Relaxed point defects in HoTa3O9 (P21/m)

Each is one defect in a periodic cell, named by the atoms that it adds and removes. Nearby atoms may have rearranged, and its site needn't be the most stable one. Unless it was free, the lattice is the bulk crystal's, which may come from another functional.

One interstitial Cu atom (CuHo8O72Ta24, charge +3, atomic moments summing to 1.9 μB), loosely relaxed in r2SCAN:
105
Lattice="-0.3562 7.4311 8.2085 0.3562 7.4311 -8.2085 -10.4634 7.4311 0.0027" pbc="T T T"
O -0.482 7.938 -6.469
O -5.71 10.645 -6.415
Ta -2.228 7.372 -5.739
Ta -7.447 11.149 -5.706
Ta -2.239 11.204 -5.729
O -2.772 9.286 -5.646
Ta -7.42 14.686 -5.584
O -6.672 12.97 -5.354
Ho -10.106 16.739 -4.67
Ho -4.834 9.283 -4.616
O -3.682 7.107 -4.382
O -3.69 11.464 -4.364
O -8.949 14.509 -4.396
O -8.903 11.468 -4.338
O -6.437 15.201 -3.882
O -1.164 7.762 -3.841
O -6.408 10.801 -3.791
O -1.177 10.821 -3.823
Ho -0.031 5.541 -3.567
Ho -5.216 12.965 -3.529
O -8.595 16.703 -2.894
O -8.598 9.287 -2.842
O -3.357 9.284 -2.833
O -2.112 13.01 -2.558
O -2.088 5.569 -2.548
Ta -2.609 7.494 -2.514
Ta -7.883 11.081 -2.455
Ta -2.641 11.077 -2.473
O -7.299 12.991 -2.537
Ta -7.912 14.909 -2.437
O -4.399 6.947 -1.81
O -9.616 11.645 -1.763
O -4.416 11.606 -1.773
O -9.63 14.371 -1.765
O -4.403 14.369 -1.789
O -9.623 19.066 -1.763
O -1.61 3.231 -0.986
O -6.981 7.904 -0.964
O -1.659 7.877 -0.973
O -6.916 15.302 -0.965
O -6.918 18.145 -0.961
O -1.653 10.757 -0.943
O -7.05 10.574 -0.81
O -9.686 9.299 -0.159
O -4.738 9.283 -0.208
O -9.855 16.728 -0.179
O -4.7 16.718 -0.197
Ta -5.15 7.386 -0.059
Ta -0.027 3.808 0.016
Ta -0.006 7.475 0.021
Ta -5.207 11.169 0.014
Ta -0.086 14.826 -0.034
Ta -5.223 14.864 -0.002
Ta -10.431 18.545 0.015
Ta -5.241 18.573 0.005
O -5.819 12.998 0.138
O -5.803 5.58 0.159
O -0.564 5.589 0.184
O -0.482 13.03 0.225
Cu -7.864 8.958 0.391
O -8.726 7.176 0.931
O -3.568 4.152 0.966
O -3.588 7.005 0.988
O -8.806 11.608 1.004
O -3.584 11.57 0.988
O -8.799 14.423 0.969
O -3.557 14.416 0.951
O -8.786 19.047 1.014
O -6.215 8.004 1.64
O -0.841 3.229 1.757
O -0.841 7.931 1.771
O -6.087 10.673 1.786
O -0.829 10.658 1.776
O -6.066 15.356 1.768
O -8.373 9.302 2.397
Ta -2.574 7.38 2.507
Ta -2.564 11.206 2.498
Ta -7.799 11.295 2.527
Ta -7.793 14.822 2.456
O -3.14 9.292 2.565
O -8.401 16.713 2.56
O -1.865 5.574 2.84
O -1.85 13.01 2.839
O -7.056 13.039 2.86
Ho -5.207 9.332 3.559
Ho -10.458 16.727 3.602
O -4.068 7.114 3.832
O -9.289 11.464 3.837
O -4.043 11.47 3.844
O -9.281 14.524 3.833
O -1.55 7.752 4.364
O -6.78 10.815 4.365
O -1.535 10.827 4.374
O -6.771 15.2 4.368
Ho -0.402 5.556 4.63
Ho -5.579 12.999 4.644
O -3.736 9.293 5.359
O -7.663 13 5.646
Ta -8.278 14.873 5.636
Ta -3.037 7.494 5.704
Ta -8.251 11.07 5.737
Ta -3.012 11.082 5.742
O -4.741 11.634 6.444
O -10.003 14.38 6.416
O -2.012 7.926 7.212

One interstitial Cu atom (CuHo8O72Ta24, charge +2, atomic moments summing to 0.9 μB), loosely relaxed in r2SCAN:
105
Lattice="-0.3562 7.4311 8.2085 0.3562 7.4311 -8.2085 -10.4634 7.4311 0.0027" pbc="T T T"
O -8.422 14.429 -7.244
O -0.484 7.916 -6.427
O -5.707 10.66 -6.421
Ta -2.217 7.374 -5.715
Ta -7.438 11.203 -5.719
Ta -2.247 11.21 -5.7
Ta -7.448 14.786 -5.726
O -2.793 9.288 -5.639
O -6.722 12.996 -5.341
Ho -4.844 9.286 -4.612
Ho -10.103 16.712 -4.625
O -3.69 7.106 -4.358
O -3.705 11.47 -4.353
O -8.922 14.538 -4.376
O -8.914 11.476 -4.344
O -1.182 7.758 -3.824
O -6.412 10.796 -3.798
O -1.186 10.821 -3.821
O -6.396 15.193 -3.842
Ho -0.017 5.588 -3.55
Ho -5.242 13.013 -3.546
O -8.597 9.28 -2.837
O -3.369 9.29 -2.824
O -8.62 16.736 -2.841
O -2.093 5.571 -2.552
O -7.339 13.019 -2.554
O -2.089 13.003 -2.558
Ta -2.66 7.485 -2.48
Ta -7.919 11.075 -2.521
Ta -2.64 11.088 -2.469
Ta -7.873 14.96 -2.512
O -4.397 6.949 -1.764
O -9.635 11.624 -1.757
O -4.388 11.646 -1.75
O -9.596 14.373 -1.767
O -4.376 14.391 -1.773
O -9.631 19.065 -1.747
O -1.73 3.263 -0.951
O -1.634 7.847 -0.972
O -6.9 7.903 -0.988
O -6.865 15.311 -0.998
O -1.667 10.698 -0.948
O -6.903 18.146 -0.939
O -7.007 11.001 -0.84
O -9.907 9.284 -0.175
O -4.734 9.324 -0.22
O -4.639 16.77 -0.189
O -9.867 16.704 -0.131
Ta -0.101 3.656 0.007
Ta -5.239 3.761 0.016
Ta -5.253 7.417 0.003
Ta -0.004 7.433 -0.01
Ta -5.135 11.132 0.032
Ta -0.002 11.13 0.022
Cu -7.7 12.721 0.047
Ta -0.003 14.851 0.012
Ta -5.165 14.965 -0.016
O -5.828 5.597 0.19
O -0.498 5.562 0.186
O -0.531 12.993 0.203
O -5.833 13.073 0.152
O -8.628 14.284 0.876
O -3.581 4.186 0.995
O -3.564 7.045 0.951
O -8.848 11.558 1.041
O -3.557 11.63 1.007
O -3.564 14.419 0.978
O -8.788 19.007 0.996
O -0.864 3.211 1.789
O -6.07 7.932 1.77
O -0.796 7.886 1.781
O -0.828 10.644 1.801
O -6.066 10.683 1.789
O -6.057 15.371 1.775
Ta -2.57 7.368 2.476
Ta -2.548 11.206 2.526
Ta -7.78 14.829 2.51
O -8.391 16.704 2.546
O -8.386 9.276 2.577
O -3.122 9.292 2.559
Ta -7.797 11.148 2.59
O -1.861 5.57 2.846
O -7.104 12.995 2.845
O -1.85 13.008 2.863
Ho -5.192 9.27 3.57
Ho -10.447 16.703 3.579
O -4.04 7.101 3.82
O -4.054 11.471 3.846
O -9.278 14.533 3.824
O -9.292 11.473 3.871
O -1.529 7.759 4.366
O -6.778 10.804 4.389
O -1.542 10.822 4.385
O -6.772 15.172 4.356
Ho -0.382 5.571 4.633
Ho -5.609 13.013 4.632
O -3.73 9.288 5.357
Ta -2.989 7.492 5.718
Ta -3.045 11.096 5.717
O -7.667 12.999 5.657
Ta -8.254 14.899 5.734
Ta -8.259 11.096 5.771
O -4.768 11.659 6.439
O -9.985 14.363 6.431
O -2.02 7.858 7.24

One interstitial Cu atom (CuHo8O72Ta24, charge +3, atomic moments summing to 1.9 μB), loosely relaxed in HSE06:
105
Lattice="-0.3562 7.4311 8.2085 0.3562 7.4311 -8.2085 -10.4634 7.4311 0.0027" pbc="T T T"
O -0.495 7.928 -6.477
O -5.726 10.651 -6.422
Ta -2.227 7.375 -5.733
Ta -7.451 11.144 -5.699
Ta -2.237 11.2 -5.723
O -2.77 9.286 -5.628
Ta -7.406 14.699 -5.577
O -6.689 12.972 -5.356
Ho -10.096 16.737 -4.68
Ho -4.833 9.284 -4.612
O -3.68 7.115 -4.373
O -3.687 11.456 -4.354
O -8.941 14.517 -4.393
O -8.904 11.461 -4.331
O -1.166 7.753 -3.85
O -6.435 15.199 -3.889
O -6.412 10.81 -3.8
O -1.177 10.829 -3.833
Ho -0.032 5.54 -3.571
Ho -5.218 12.959 -3.522
O -8.577 16.702 -2.895
O -8.59 9.288 -2.842
O -3.337 9.284 -2.834
O -2.087 5.567 -2.565
O -7.301 12.993 -2.556
O -2.113 13.01 -2.573
Ta -2.609 7.488 -2.518
Ta -7.885 11.081 -2.455
Ta -2.639 11.081 -2.479
Ta -7.915 14.903 -2.442
O -4.388 6.955 -1.804
O -9.607 11.644 -1.757
O -4.402 11.598 -1.77
O -9.619 14.379 -1.755
O -4.39 14.375 -1.783
O -9.608 19.055 -1.754
O -1.596 3.244 -1.001
O -6.99 7.907 -0.957
O -1.649 7.856 -0.987
O -1.642 10.774 -0.96
O -6.906 15.281 -0.981
O -6.906 18.16 -0.979
O -7.045 10.588 -0.826
O -9.682 9.29 -0.161
O -4.756 9.284 -0.202
O -9.876 16.729 -0.174
O -4.721 16.716 -0.191
Ta -5.159 7.392 -0.062
Ta -0.023 3.814 0.018
Ta -0.007 7.48 0.022
Ta -5.214 11.163 0.011
Ta -0.087 14.822 -0.036
Ta -5.223 14.863 -0.003
Ta -10.432 18.546 0.015
Ta -5.242 18.573 0.007
O -5.793 12.997 0.132
O -5.783 5.58 0.151
O -0.547 5.589 0.182
O -0.47 13.031 0.218
Cu -7.873 8.948 0.412
O -8.727 7.2 0.93
O -3.578 4.132 0.984
O -3.604 7.03 1.002
O -3.597 11.548 1.001
O -8.811 11.588 1.013
O -8.811 14.443 0.987
O -3.567 14.437 0.967
O -8.799 19.029 1.03
O -6.219 7.993 1.639
O -0.854 3.235 1.749
O -0.857 7.925 1.763
O -6.097 10.677 1.779
O -0.843 10.664 1.767
O -6.08 15.348 1.761
O -8.372 9.302 2.397
Ta -2.577 7.382 2.511
Ta -2.564 11.204 2.501
Ta -7.796 11.288 2.527
Ta -7.793 14.826 2.465
O -3.136 9.293 2.582
O -8.4 16.713 2.575
O -1.882 5.575 2.841
O -1.867 13.009 2.838
O -7.072 13.039 2.858
Ho -5.199 9.342 3.558
Ho -10.455 16.729 3.604
O -4.066 7.121 3.842
O -9.285 11.455 3.841
O -9.28 14.532 3.844
O -4.04 11.463 3.854
O -1.553 7.745 4.354
O -6.782 10.825 4.354
O -1.537 10.834 4.363
O -6.777 15.194 4.364
Ho -0.406 5.553 4.63
Ho -5.584 13.002 4.649
O -3.717 9.293 5.36
O -7.666 13.001 5.633
Ta -8.28 14.875 5.643
Ta -3.039 7.489 5.696
Ta -8.25 11.074 5.73
Ta -3.008 11.084 5.738
O -9.994 14.38 6.422
O -4.724 11.625 6.451
O -2.004 7.909 7.197

One interstitial Cu atom (CuHo8O72Ta24, charge +2, atomic moments summing to 1 μB), relaxed in HSE06:
105
Lattice="-0.3562 7.4311 8.2085 0.3562 7.4311 -8.2085 -10.4634 7.4311 0.0027" pbc="T T T"
O -8.431 14.45 -7.229
O -0.494 7.909 -6.432
O -5.721 10.667 -6.429
Ta -2.215 7.377 -5.71
Ta -7.438 11.199 -5.714
Ta -2.246 11.206 -5.695
Ta -7.448 14.789 -5.722
O -2.79 9.288 -5.621
O -6.741 12.996 -5.34
Ho -4.838 9.286 -4.614
Ho -10.101 16.712 -4.625
O -8.92 14.546 -4.367
O -3.687 7.112 -4.35
O -8.912 11.469 -4.333
O -3.704 11.463 -4.345
O -6.398 15.186 -3.85
O -1.182 7.752 -3.832
O -6.413 10.804 -3.804
O -1.188 10.829 -3.828
Ho -0.02 5.59 -3.545
Ho -5.247 13.014 -3.545
O -8.58 9.281 -2.836
O -3.353 9.291 -2.824
O -8.604 16.735 -2.842
O -2.094 5.572 -2.569
O -7.341 13.02 -2.567
O -2.091 13.003 -2.575
Ta -2.66 7.482 -2.486
Ta -7.919 11.077 -2.523
Ta -2.642 11.093 -2.473
Ta -7.874 14.956 -2.517
O -4.383 6.956 -1.759
O -9.582 14.379 -1.761
O -4.365 14.395 -1.764
O -9.616 11.622 -1.748
O -4.381 11.639 -1.742
O -9.617 19.058 -1.741
O -1.707 3.289 -0.967
O -1.623 7.827 -0.987
O -6.889 7.878 -1.007
O -1.659 10.72 -0.962
O -6.862 15.285 -1.011
O -6.895 18.164 -0.956
O -7.002 11.016 -0.854
O -9.927 9.284 -0.166
O -4.759 9.328 -0.213
O -4.668 16.76 -0.183
O -9.892 16.706 -0.125
Ta -0.089 3.661 0.013
Ta -5.237 3.755 0.013
Ta -5.252 7.416 0.002
Ta -0.003 7.432 -0.009
Ta -5.146 11.134 0.034
Ta -0.002 11.133 0.023
Cu -7.711 12.734 0.025
Ta -0.003 14.847 0.012
Ta -5.173 14.95 -0.011
O -5.802 5.595 0.184
O -0.472 5.564 0.181
O -0.512 12.994 0.199
O -5.833 13.067 0.16
O -8.636 14.299 0.885
O -3.589 4.162 1.008
O -3.572 7.068 0.967
O -8.837 11.549 1.046
O -3.573 11.609 1.022
O -3.573 14.439 0.993
O -8.797 18.99 1.013
O -0.872 3.22 1.783
O -6.083 7.925 1.763
O -0.808 7.88 1.776
O -6.082 10.688 1.785
O -0.841 10.653 1.796
O -6.069 15.365 1.774
Ta -2.569 7.375 2.483
Ta -2.548 11.204 2.529
Ta -7.78 14.828 2.509
O -8.385 9.276 2.593
O -3.121 9.294 2.577
Ta -7.796 11.146 2.591
O -8.39 16.704 2.562
O -1.878 5.572 2.847
O -7.117 12.994 2.841
O -1.865 13.009 2.864
Ho -5.186 9.27 3.571
Ho -10.445 16.702 3.577
O -4.039 7.11 3.83
O -9.277 14.541 3.829
O -9.29 11.467 3.876
O -4.051 11.464 3.855
O -6.771 15.164 4.346
O -1.53 7.753 4.36
O -6.78 10.81 4.38
O -1.543 10.831 4.377
Ho -0.385 5.572 4.631
Ho -5.613 13.012 4.63
O -3.714 9.289 5.359
O -7.668 12.997 5.638
Ta -2.991 7.489 5.715
Ta -3.043 11.099 5.714
Ta -8.254 14.892 5.724
Ta -8.261 11.099 5.765
O -4.755 11.65 6.445
O -9.97 14.37 6.437
O -2.009 7.839 7.224

One interstitial Cu atom (CuHo8O72Ta24, charge +1), loosely relaxed in HSE06:
105
Lattice="-0.3562 7.4311 8.2085 0.3562 7.4311 -8.2085 -10.4634 7.4311 0.0027" pbc="T T T"
O -8.437 14.454 -7.206
O -0.488 7.901 -6.429
O -5.708 10.658 -6.434
Ta -2.218 7.375 -5.71
Ta -7.424 11.193 -5.724
Ta -2.218 11.201 -5.711
Ta -7.432 14.789 -5.694
O -2.773 9.288 -5.617
O -6.725 12.996 -5.349
Ho -4.837 9.287 -4.624
Ho -10.073 16.719 -4.647
O -3.681 7.109 -4.357
O -8.904 11.476 -4.355
O -3.681 11.466 -4.357
O -8.913 14.538 -4.358
O -1.165 7.751 -3.833
O -6.399 10.824 -3.839
O -1.166 10.823 -3.832
O -6.402 15.185 -3.835
Ho -0.018 5.585 -3.57
Ho -5.23 13.002 -3.562
O -8.573 9.288 -2.859
O -3.345 9.287 -2.837
O -8.586 16.718 -2.846
O -2.075 5.571 -2.574
O -7.303 13.007 -2.576
O -2.077 13.003 -2.574
Ta -2.632 7.487 -2.484
Ta -7.89 11.122 -2.523
Ta -2.632 11.087 -2.484
Ta -7.875 14.923 -2.481
O -4.359 6.943 -1.762
O -9.606 11.633 -1.759
O -4.363 11.628 -1.762
O -9.599 14.376 -1.754
O -4.368 14.376 -1.771
O -9.599 19.062 -1.754
O -1.648 3.297 -0.984
O -6.862 7.823 -0.998
O -1.639 7.847 -0.979
O -6.872 10.745 -0.992
O -1.639 10.73 -0.978
O -6.882 15.272 -0.98
O -6.883 18.164 -0.981
Cu -8.032 9.264 -0.235
O -4.717 9.286 -0.159
O -9.9 16.72 -0.164
O -4.692 16.718 -0.179
O -9.951 9.29 -0.111
Ta -5.214 3.71 -0.002
Ta -0.029 3.773 0.014
Ta -5.166 7.403 0.019
Ta -5.171 11.165 0.015
Ta -0.027 14.808 0.013
Ta -10.439 14.882 0.006
Ta -5.214 14.86 0
Ta -10.44 18.561 0.007
O -5.749 5.569 0.183
O -0.542 5.585 0.204
O -5.751 13.004 0.18
O -0.541 12.994 0.204
O -3.557 4.127 0.989
O -3.53 7.011 0.99
O -8.795 11.554 1.003
O -3.536 11.564 0.992
O -8.788 14.441 0.993
O -3.556 14.449 0.989
O -8.789 18.998 0.995
O -0.845 3.244 1.78
O -6.069 7.902 1.774
O -0.824 7.919 1.782
O -6.071 10.671 1.774
O -0.826 10.658 1.781
O -6.064 15.347 1.774
Ta -2.543 7.38 2.509
Ta -7.789 11.217 2.513
Ta -2.546 11.197 2.507
Ta -7.781 14.813 2.485
O -8.351 9.287 2.57
O -3.123 9.288 2.585
O -8.361 16.719 2.586
O -1.859 5.571 2.859
O -7.083 13.011 2.859
O -1.86 13.004 2.858
Ho -5.195 9.288 3.566
Ho -10.426 16.72 3.578
O -4.032 7.109 3.845
O -4.032 11.466 3.845
O -9.27 11.466 3.851
O -9.261 14.53 3.853
O -1.521 7.751 4.371
O -6.758 10.822 4.373
O -1.521 10.825 4.37
O -6.755 15.182 4.369
Ho -0.374 5.559 4.639
Ho -5.587 13.004 4.647
O -3.7 9.287 5.361
O -7.661 12.999 5.632
Ta -3.004 7.484 5.719
Ta -8.232 11.082 5.726
Ta -3.002 11.09 5.719
Ta -8.247 14.885 5.685
O -4.724 11.628 6.438
O -9.964 14.373 6.448
O -2.005 7.846 7.225

One interstitial Cu atom (CuHo8O72Ta24, atomic moments summing to 0.8 μB), loosely relaxed in HSE06:
105
Lattice="-0.3562 7.4311 8.2085 0.3562 7.4311 -8.2085 -10.4634 7.4311 0.0027" pbc="T T T"
O -8.443 14.434 -7.16
O -0.457 7.942 -6.366
O -5.703 10.657 -6.434
Ta -2.187 7.382 -5.721
Ta -7.422 11.193 -5.725
Ta -2.222 11.198 -5.711
Ta -7.436 14.786 -5.689
O -2.779 9.291 -5.625
O -6.714 12.992 -5.343
Ho -4.836 9.273 -4.626
Ho -10.07 16.714 -4.641
O -3.671 7.116 -4.358
O -8.9 11.48 -4.352
O -3.683 11.468 -4.357
O -8.91 14.535 -4.333
O -1.162 7.752 -3.825
O -6.399 10.816 -3.834
O -1.17 10.822 -3.833
O -6.39 15.187 -3.817
Ho -0.012 5.59 -3.559
Ho -5.227 13.009 -3.56
O -8.577 9.29 -2.864
O -3.35 9.288 -2.838
O -8.575 16.718 -2.842
O -2.076 5.57 -2.577
O -7.295 13.004 -2.567
O -2.083 13.003 -2.574
Ta -2.636 7.485 -2.488
Ta -7.885 11.121 -2.52
Ta -2.635 11.087 -2.485
Ta -7.865 14.924 -2.473
O -4.364 6.942 -1.767
O -9.603 11.635 -1.76
O -4.367 11.626 -1.762
O -9.592 14.375 -1.751
O -4.401 14.373 -1.786
O -9.598 19.051 -1.761
O -1.657 3.312 -0.985
O -6.863 7.817 -1.002
O -1.639 7.843 -0.987
O -6.883 10.732 -0.985
O -1.645 10.721 -0.986
O -6.882 15.268 -0.964
O -6.879 18.161 -0.979
Cu -8.051 9.218 -0.225
O -4.715 9.287 -0.166
O -9.9 16.716 -0.165
O -4.687 16.718 -0.179
O -9.962 9.316 -0.111
Ta -5.212 3.709 -0.001
Ta -0.028 3.777 0.018
Ta -5.173 7.407 0.023
Ta -5.179 11.163 0.014
Ta -0.037 14.826 0.017
Ta -10.434 14.891 0.004
Ta -5.193 14.857 -0.011
Ta -10.448 18.578 0.003
O -5.748 5.567 0.183
O -0.544 5.591 0.203
O -5.744 13.002 0.186
O -0.531 12.976 0.208
O -3.557 4.131 0.988
O -3.526 7.012 0.978
O -8.791 11.561 1.007
O -3.538 11.562 0.99
O -8.787 14.444 1.002
O -3.546 14.446 0.987
O -8.778 18.982 0.994
O -0.845 3.259 1.785
O -6.056 7.901 1.77
O -0.825 7.921 1.78
O -6.071 10.669 1.771
O -0.825 10.656 1.783
O -6.056 15.347 1.776
Ta -2.545 7.382 2.504
Ta -7.79 11.216 2.512
Ta -2.544 11.198 2.504
Ta -7.77 14.817 2.485
O -8.347 9.289 2.574
O -3.126 9.291 2.578
O -8.359 16.719 2.588
O -1.866 5.573 2.858
O -7.077 13.008 2.855
O -1.85 13.003 2.858
Ho -5.199 9.28 3.555
Ho -10.431 16.715 3.565
O -4.043 7.11 3.822
O -4.03 11.474 3.841
O -9.259 14.53 3.849
O -9.266 11.468 3.853
O -1.522 7.754 4.351
O -6.757 10.82 4.372
O -1.523 10.819 4.369
O -6.758 15.173 4.365
Ho -0.377 5.566 4.64
Ho -5.588 13.018 4.646
O -3.715 9.29 5.35
O -7.654 12.995 5.633
Ta -3.006 7.487 5.714
Ta -8.226 11.088 5.729
Ta -3.005 11.089 5.715
Ta -8.275 14.881 5.695
O -4.727 11.628 6.437
O -9.98 14.338 6.398
O -2.021 7.869 7.194

One interstitial Al atom (AlHo8O72Ta24, charge +3), loosely relaxed in r2SCAN:
105
Lattice="-0.3562 7.4311 8.2085 0.3562 7.4311 -8.2085 -10.4634 7.4311 0.0027" pbc="T T T"
O -8.412 14.406 -7.236
O -0.478 7.904 -6.432
O -5.707 10.646 -6.425
Ta -2.204 7.354 -5.721
Ta -7.433 11.193 -5.734
Ta -2.245 11.199 -5.699
Ta -7.438 14.775 -5.731
O -2.771 9.273 -5.645
O -6.736 12.985 -5.296
Ho -4.835 9.27 -4.629
Ho -10.114 16.711 -4.643
O -3.684 7.1 -4.359
O -3.697 11.469 -4.361
O -8.894 11.468 -4.322
O -8.899 14.518 -4.342
O -1.176 7.741 -3.83
O -6.393 10.816 -3.793
O -1.182 10.813 -3.823
O -6.396 15.158 -3.813
Ho -0.006 5.574 -3.538
Ho -5.244 12.997 -3.507
O -8.646 16.752 -2.852
O -8.653 9.234 -2.848
O -3.369 9.281 -2.829
O -2.087 5.562 -2.555
O -2.089 12.99 -2.552
Ta -2.662 7.473 -2.494
Ta -7.907 10.957 -2.54
Ta -2.635 11.076 -2.464
Ta -7.892 15.019 -2.523
O -7.366 13.009 -2.232
O -4.394 6.926 -1.768
O -9.617 19.062 -1.764
O -4.382 11.636 -1.733
O -9.529 11.673 -1.676
O -9.581 14.361 -1.741
O -4.377 14.354 -1.741
O -1.633 3.283 -0.977
O -1.635 7.837 -0.976
O -6.891 7.876 -1.003
O -1.654 10.687 -0.952
O -6.888 15.284 -0.983
O -6.89 18.125 -0.976
O -6.946 10.835 -0.928
Al -7.762 12.873 -0.278
O -4.71 9.287 -0.197
O -4.676 16.715 -0.176
O -9.864 9.279 -0.13
O -9.855 16.698 -0.118
Ta -5.231 3.738 0.001
Ta -0.051 3.651 0.032
Ta -5.249 7.38 -0.002
Ta -0.036 7.446 0
Ta -5.163 11.074 0.022
Ta -5.177 14.923 0.003
Ta -10.452 18.559 0.013
Ta -10.45 22.268 0.008
O -5.829 5.564 0.197
O -0.442 5.558 0.236
O -6.033 13.008 0.167
O -0.519 12.987 0.203
O -8.565 14.246 0.78
O -8.611 11.669 0.862
O -3.565 4.134 0.975
O -3.567 7.013 0.959
O -3.589 11.626 1.006
O -3.594 14.366 0.997
O -8.774 19.006 0.985
O -0.812 3.23 1.803
O -6.067 7.906 1.776
O -0.802 7.878 1.786
O -6.05 10.644 1.797
O -0.829 10.642 1.786
O -6.057 15.347 1.785
Ta -2.589 7.352 2.49
Ta -7.784 11.153 2.54
Ta -2.552 11.199 2.5
Ta -7.79 14.8 2.482
O -8.392 16.691 2.54
O -8.392 9.278 2.552
O -3.118 9.28 2.564
O -1.864 5.559 2.841
O -7.098 12.989 2.842
O -1.844 12.993 2.862
Ho -5.183 9.266 3.58
Ho -10.47 16.686 3.55
O -4.047 7.085 3.838
O -9.277 11.476 3.821
O -9.275 14.504 3.796
O -4.036 11.452 3.853
O -6.786 15.173 4.335
O -1.534 7.737 4.375
O -6.776 10.798 4.358
O -1.524 10.813 4.382
Ho -0.384 5.558 4.619
Ho -5.589 12.993 4.608
O -3.719 9.273 5.378
O -7.641 12.988 5.646
Ta -2.985 7.477 5.737
Ta -8.245 11.107 5.745
Ta -3.015 11.082 5.713
Ta -8.242 14.861 5.723
O -4.745 11.629 6.446
O -9.973 14.347 6.429
O -2.004 7.86 7.248

One interstitial Al atom (AlHo8O72Ta24, charge +1), loosely relaxed in r2SCAN:
105
Lattice="-0.3562 7.4311 8.2085 0.3562 7.4311 -8.2085 -10.4634 7.4311 0.0027" pbc="T T T"
Ta -4.866 11.158 -8.161
O -8.462 14.336 -7.197
O -0.485 7.935 -6.434
O -5.698 10.649 -6.416
Ta -2.233 7.375 -5.706
Ta -7.472 11.075 -5.722
Ta -2.222 11.2 -5.7
Ta -7.465 14.683 -5.678
O -2.789 9.289 -5.633
O -6.728 12.93 -5.332
Ho -10.029 16.724 -4.69
Ho -4.875 9.242 -4.616
O -3.691 11.475 -4.367
O -8.936 14.538 -4.354
O -3.669 7.122 -4.337
O -8.929 11.464 -4.346
O -1.153 7.768 -3.811
O -6.416 10.788 -3.803
O -1.176 10.81 -3.823
O -6.424 15.193 -3.838
Ho -0.039 5.587 -3.553
Ho -5.238 13.008 -3.569
O -8.577 16.738 -2.875
O -8.592 9.299 -2.796
O -3.361 9.29 -2.826
O -2.105 5.564 -2.541
Ta -7.909 11.132 -2.53
Ta -2.643 11.088 -2.49
O -7.296 13.009 -2.535
O -2.097 13.011 -2.541
Ta -7.883 14.942 -2.46
Ta -2.601 7.515 -2.447
O -9.642 11.646 -1.781
O -4.427 11.619 -1.795
O -9.611 14.375 -1.758
O -4.389 14.37 -1.751
O -9.619 19.084 -1.752
O -4.38 7.003 -1.717
O -1.606 3.202 -0.984
O -6.892 15.329 -0.973
O -6.885 18.145 -0.961
O -1.636 7.839 -0.93
O -7.043 10.632 -0.9
O -1.692 10.74 -0.949
O -7.094 8.073 -0.704
O -4.741 9.309 -0.18
O -9.91 16.75 -0.225
O -4.679 16.733 -0.173
O -9.611 9.264 -0.119
Ta -0.039 3.783 0.012
Ta -0.004 11.137 0.015
Ta -5.198 11.219 -0.009
Ta -0.026 14.817 0.027
O -5.804 5.592 0.139
Ta -5.191 7.44 0.052
O -5.832 13.016 0.126
Ta -10.368 14.904 0.052
Ta -5.267 14.909 0.087
O -0.497 5.56 0.239
O -0.569 13.017 0.189
Al -7.901 9.654 0.476
O -8.712 11.378 0.898
O -8.739 14.503 0.939
O -3.549 4.168 0.989
O -3.582 7.019 1.023
O -3.638 11.582 1.046
O -3.558 14.425 0.984
O -8.808 18.98 0.993
O -6.335 10.578 1.567
O -0.833 3.215 1.765
O -6.084 7.897 1.811
O -0.818 7.921 1.799
O -0.853 10.652 1.777
O -6.065 15.341 1.798
O -8.38 9.219 2.3
Ta -2.555 7.387 2.537
Ta -2.566 11.191 2.532
O -3.17 9.292 2.579
Ta -7.825 11.65 2.615
Ta -7.797 14.552 2.588
O -8.389 16.664 2.591
O -1.852 5.57 2.858
O -6.526 13.049 2.886
O -1.858 13.005 2.86
Ho -5.288 9.319 3.532
Ho -10.406 16.679 3.612
O -4.045 7.102 3.859
O -9.317 11.5 3.87
O -4.04 11.457 3.876
O -9.265 14.545 3.972
O -1.542 7.756 4.383
O -1.53 10.814 4.374
O -6.803 10.897 4.35
O -6.765 15.183 4.488
Ho -0.386 5.606 4.674
Ho -5.5 13.027 4.798
O -3.75 9.287 5.36
Ta -3.004 11.057 5.735
O -7.64 13.037 5.739
Ta -3.052 7.489 5.761
Ta -8.24 11.106 5.765
Ta -8.229 14.945 5.822
O -4.703 11.622 6.488
O -9.975 14.372 6.474
O -1.979 7.913 7.229
